Relaxed surfaces of Ir3InTe2S3 (P212121)

Miller indices refer to the conventional cell with roughly a = 6.1 Å, b = 6.1 Å, c = 18.2 Å. A slab's termination, or an adsorbate's site, needn't be the most stable one. Unless it was free, the lattice is the bulk crystal's, which may come from another functional.

A (001) slab (4 In, 12 Ir, 12 S and 8 Te atoms), relaxed in r2SCAN+rVV10 with the first 16 atoms held:
36
Lattice="6.0413 0 0 0 6.0523 0 0 0 31.1111" pbc="T T F"
Te 3.736 5.415 11.7
S 5.351 2.457 11.815
S 0.691 5.483 13.181
Te 2.305 2.389 13.296
Ir 6.014 3.276 13.961
Ir 2.952 6.044 14.073
S 3.833 3.904 14.649
In 5.346 0.853 14.801
S 2.35 0.736 16.31
Te 0.812 3.786 16.324
Ir 3.199 2.956 16.921
Ir 0.178 0.071 17.215
S 5.37 2.29 17.826
Te 3.832 5.292 17.812
In 2.325 2.173 19.335
S 0.812 5.174 19.487
Te 2.155 2.295 7.13
S 0.684 5.256 7.335
Ir 5.874 3.16 7.919
Ir 2.757 6.025 8.183
Te 5.197 0.782 8.61
S 3.647 3.784 8.658
S 2.202 0.896 10.306
In 0.722 3.911 10.281
Ir 3.094 3.012 10.935
Ir 0.015 0.266 11.035
Ir 5.973 3.057 20.087
Ir 2.994 5.805 20.207
Te 5.328 0.667 20.783
S 3.72 3.613 20.933
S 2.291 0.571 22.375
Te 0.725 3.64 22.554
Ir 3.069 2.676 22.981
Ir 0.071 0.062 23.066
In 3.844 5.033 23.704
S 5.119 1.982 23.798

A (001) slab (4 In, 12 Ir, 12 S and 8 Te atoms), relaxed in r2SCAN+rVV10:
36
Lattice="6.0413 0 0 0 6.0523 0 0 0 32.3253" pbc="T T F"
Te 4.884 0.574 7.742
S 4.11 3.469 7.976
Ir 2.698 5.481 8.702
S 1.842 1.481 8.952
In 0.483 3.886 9.133
Ir 0.148 0.321 10.052
Ir 3.169 3.044 10.086
S 5.342 2.381 10.901
Te 3.935 5.38 10.884
S 0.789 5.505 12.238
Te 2.317 2.384 12.389
Ir 6.035 3.26 13.032
Ir 2.984 0.024 13.202
S 3.846 3.894 13.763
In 5.407 0.834 13.891
S 2.398 0.742 15.415
Te 0.848 3.789 15.396
Ir 3.238 2.958 16.02
Ir 0.218 0.068 16.305
S 5.419 2.284 16.91
Te 3.869 5.29 16.929
In 2.387 2.192 18.434
S 0.825 5.185 18.562
Ir 6.005 3.002 19.123
Ir 3.014 5.818 19.294
Te 5.338 0.642 19.936
S 3.81 3.573 20.088
S 2.322 0.646 21.425
Te 0.914 3.699 21.442
Ir 0.149 6.034 22.239
Ir 3.168 2.705 22.273
In 3.503 5.193 23.192
S 4.863 1.545 23.374
Ir 5.719 3.597 23.623
S 1.089 5.609 24.349
Te 1.863 2.453 24.583

A (011) slab (8 In, 24 Ir, 24 S and 16 Te atoms), relaxed in r2SCAN+rVV10:
72
Lattice="6.0413 0 0 0 19.2557 0 0 0 27.3419" pbc="T T F"
S 5.195 7.481 7
Te 2.282 6.213 7.391
Ir 3.285 8.665 7.585
S 3.067 10.917 7.634
In 0.715 9.194 8.083
Ir 6.003 5.988 8.59
S 5.252 1.937 9.087
Ir 3.264 3.082 9.407
S 3.82 5.423 9.399
In 2.144 0.708 9.462
Ir 2.847 12.07 9.539
Te 0.819 3.85 9.769
Te 3.835 8.662 10.039
Te 5.409 12.108 10.106
Ir 5.857 0.153 10.549
S 0.76 7.238 10.479
Ir 0.117 9.586 10.599
S 5.134 15.436 10.77
S 3.72 18.482 10.779
S 2.285 10.493 11.007
Ir 3.039 16.286 11.066
Te 2.174 13.878 11.238
Ir 2.994 6.618 11.309
Te 0.66 17.193 11.581
Te 3.904 2.89 11.813
S 0.905 1.298 12.207
In 5.386 6.231 12.34
Ir 5.857 13.607 12.275
Ir 0.244 3.715 12.359
S 2.398 4.75 12.714
Ir 3.053 0.783 12.939
S 5.412 9.578 12.927
Ir 3.141 10.607 13.185
S 3.705 12.956 13.175
Te 2.359 8.16 13.311
In 3.754 16.227 13.638
In 0.733 11.589 13.704
Te 5.379 0.4 14.031
S 0.684 14.86 14.167
Ir 0.121 17.209 14.157
Ir 0.032 7.778 14.402
S 2.391 18.238 14.415
S 5.418 3.81 14.628
In 2.365 2.33 15.002
Ir 3.264 4.845 14.983
S 3.925 7.262 15.135
Ir 2.836 14.209 15.066
Te 0.884 5.67 15.529
Te 3.681 10.623 15.761
Ir 6.015 1.942 16.033
Te 5.195 13.938 16.104
Ir 0.018 11.53 16.276
S 5.306 17.323 16.335
S 0.7 9.334 16.563
S 2.113 12.38 16.572
Ir 3.137 18.23 16.743
Ir 2.837 8.407 16.793
S 3.78 1.322 16.862
Te 2.389 15.708 17.236
Te 0.814 19.154 17.303
Te 3.839 4.71 17.573
Ir 5.868 15.746 17.803
S 0.8 3.137 17.943
Ir 0.244 5.478 17.934
In 5.165 7.853 17.88
S 2.232 6.624 18.255
Ir 2.983 2.573 18.752
In 3.736 18.622 19.259
S 0.046 16.899 19.708
Ir 0.265 19.151 19.757
Te 5.302 2.347 19.951
S 2.174 1.08 20.342

A (110) slab (12 In, 36 Ir, 36 S and 24 Te atoms), relaxed in r2SCAN+rVV10:
108
Lattice="8.5514 0 0 0 18.2798 0 0 0 27.5226" pbc="T T F"
S 0.02 4.079 7.177
S 0.144 8.948 7.472
S 0.127 15.597 7.524
S 3.081 5.099 8.199
In 0.953 6.431 8.209
Te 1.212 12.881 8.281
Te 0.937 0.721 8.375
Ir 1.872 3.137 8.409
Ir 2.134 9.412 8.442
Ir 2.229 15.29 8.416
S 3.273 11.409 8.548
Ir 6.967 3.187 8.617
Ir 6.748 8.711 8.628
S 3.004 17.482 8.603
Ir 6.802 15.303 8.677
Te 6.376 5.615 9.135
In 4.378 2.36 9.273
Te 4.305 8.326 9.301
Te 6.336 17.768 9.278
Te 4.451 14.489 9.424
In 6.545 11.247 9.511
Ir 4.044 6.007 10.372
Ir 4.263 12.132 10.542
Te 0.963 3.786 10.624
S 7.563 8.365 10.649
Te 1.108 9.954 10.633
Ir 0.14 12.344 10.635
S 7.674 14.494 10.587
In 1.104 16.113 10.645
Ir 4.082 18.182 10.621
Ir 8.458 0.206 10.744
S 7.36 2.434 10.658
Ir 8.512 6.189 10.658
S 4.243 3.885 11.412
S 2.118 6.735 11.503
S 4.36 9.88 11.558
S 2.091 0.792 11.687
S 2.241 13.055 11.709
S 4.322 15.924 11.655
Ir 6.29 3.168 12.545
Ir 6.508 9.306 12.528
S 7.322 5.322 12.635
In 5.291 6.881 12.562
Ir 6.466 15.344 12.596
Te 5.311 0.786 12.706
Ir 2.269 3.029 12.689
Ir 2.358 9.034 12.661
S 7.586 11.613 12.686
Te 5.46 12.978 12.69
S 7.397 17.585 12.702
Ir 2.362 15.196 12.787
Te 2.122 5.407 13.684
In 2.243 11.473 13.736
In 8.489 2.333 13.787
Te 0.07 8.43 13.766
Te 0.058 14.547 13.838
Te 2.11 17.57 13.757
Ir 8.37 6.056 14.736
S 3.146 2.473 14.837
Te 5.272 3.838 14.832
S 3.335 8.445 14.821
Te 5.421 9.926 14.817
Ir 8.463 12.169 14.833
Ir 4.266 6.204 14.927
S 3.41 14.462 14.888
Ir 8.374 18.174 14.861
Ir 4.224 0.166 14.994
Ir 4.442 12.308 14.977
In 5.441 16.021 14.961
S 8.491 3.915 15.814
S 0.089 9.932 15.836
S 6.41 6.784 15.868
S 6.371 0.74 15.965
S 0.063 15.875 16.02
S 6.489 13.025 16.111
Ir 2.274 9.346 16.779
Te 1.072 0.814 16.889
Ir 2.041 3.204 16.887
S 3.058 5.354 16.936
In 1.077 6.973 16.877
Ir 6.65 9.042 16.902
S 3.372 11.574 16.865
Te 1.218 12.926 16.899
Ir 2.22 15.329 16.864
S 3.169 17.504 16.874
Ir 6.469 2.992 16.981
Ir 6.688 15.147 17.151
In 4.187 2.107 18.011
Te 6.281 5.349 18.099
Te 4.396 8.628 18.244
In 6.354 11.5 18.249
Te 6.427 17.466 18.222
Te 4.356 14.755 18.387
Ir 3.93 6.164 18.846
S 7.728 8.342 18.919
Ir 3.765 12.327 18.906
Ir 3.984 17.851 18.895
S 7.459 2.269 18.974
Ir 0.047 0.272 19.08
Ir 8.503 6.15 19.106
Te 1.243 9.861 19.148
Ir 0.308 12.277 19.114
Te 0.969 3.741 19.242
S 7.651 14.239 19.323
In 1.228 15.571 19.314
S 2.054 6.457 19.999
S 2.037 18.088 20.051
S 2.161 13.219 20.345
